Relaxed surfaces of YIr2Zr3 (Fd-3m)

Miller indices refer to the conventional cell with roughly a = 12.8 Å. A slab's termination, or an adsorbate's site, needn't be the most stable one. Unless it was free, the lattice is the bulk crystal's, which may come from another functional.

A (111) slab (8 Ir, 4 Y and 12 Zr atoms), relaxed in r2SCAN with the first 10 atoms held:
24
Lattice="9.0109 0 0 -4.5055 7.8037 0 0 0 21.2581" pbc="T T F"
Ir 2.253 0.899 9.347
Ir -0.348 5.403 9.347
Ir 4.854 5.403 9.347
Zr 5.093 0.339 10.889
Zr 8.424 0.339 10.889
Zr 6.758 3.224 10.889
Y -2.253 6.503 11.329
Zr 2.253 1.979 11.769
Zr 0.587 4.863 11.769
Zr 3.918 4.863 11.769
Y -2.253 4.005 7.698
Y -4.416 7.752 7.698
Y -0.09 7.752 7.698
Ir 6.758 1.301 8.906
Zr 0.532 2.908 9.202
Zr 3.974 2.908 9.202
Zr 2.253 5.889 9.202
Ir -2.253 4.351 13.153
Ir -4.116 7.579 13.153
Ir -0.389 7.579 13.153
Zr -0.56 2.278 13.464
Zr 5.066 2.278 13.464
Ir 2.253 3.902 13.506
Zr 2.253 7.15 13.464

A (111) slab with CO added as an adsorbate (1 C, 8 Ir, 1 O, 4 Y and 12 Zr atoms), relaxed in r2SCAN with the first 14 atoms held:
26
Lattice="9.0109 0 0 -4.5055 7.8037 0 0 0 21.2581" pbc="T T F"
Zr -0.56 2.278 6.544
Zr 5.066 2.278 6.544
Ir 2.253 3.902 6.502
Zr 2.253 7.15 6.544
Ir -2.253 4.351 6.855
Ir -4.116 7.579 6.855
Ir -0.389 7.579 6.855
Zr 2.253 1.979 8.239
Zr 0.587 4.863 8.239
Zr 3.918 4.863 8.239
Y -2.253 6.503 8.679
Zr 5.093 0.339 9.12
Zr 8.424 0.339 9.12
Zr 6.758 3.224 9.12
Ir 2.274 0.735 10.515
Ir -0.32 5.529 10.663
Ir 4.84 5.518 10.686
Zr 0.624 3.009 10.917
Zr 3.901 3.033 10.93
Zr 2.26 6.036 10.854
Ir 6.802 1.328 11.106
C 2.145 2.209 12.226
Y -2.217 4.163 12.285
Y 0.176 0.145 12.351
Y 4.406 0.178 12.388
O 3.291 2.092 12.935

A (111) slab (8 Ir, 4 Y and 12 Zr atoms), relaxed in r2SCAN with the first 10 atoms held:
24
Lattice="9.0109 0 0 -4.5055 7.8037 0 0 0 21.2581" pbc="T T F"
Y -2.253 4.005 6.448
Y -4.416 7.752 6.448
Y -0.09 7.752 6.448
Ir 6.758 1.301 7.656
Zr 0.532 2.908 7.952
Zr 3.974 2.908 7.952
Zr 2.253 5.889 7.952
Ir 2.253 0.899 8.097
Ir -0.348 5.403 8.097
Ir 4.854 5.403 8.097
Zr 5.118 0.354 9.588
Zr 8.404 0.351 9.585
Zr 6.759 3.2 9.585
Y -2.252 6.504 9.81
Zr 2.26 1.876 10.687
Zr 0.502 4.921 10.687
Zr 4.009 4.916 10.696
Ir -2.274 4.409 11.841
Ir -4.077 7.531 11.841
Ir -0.448 7.545 11.837
Zr 5.125 2.249 12.2
Zr -0.6 2.255 12.197
Zr 2.258 7.216 12.2
Ir 2.23 3.889 12.313
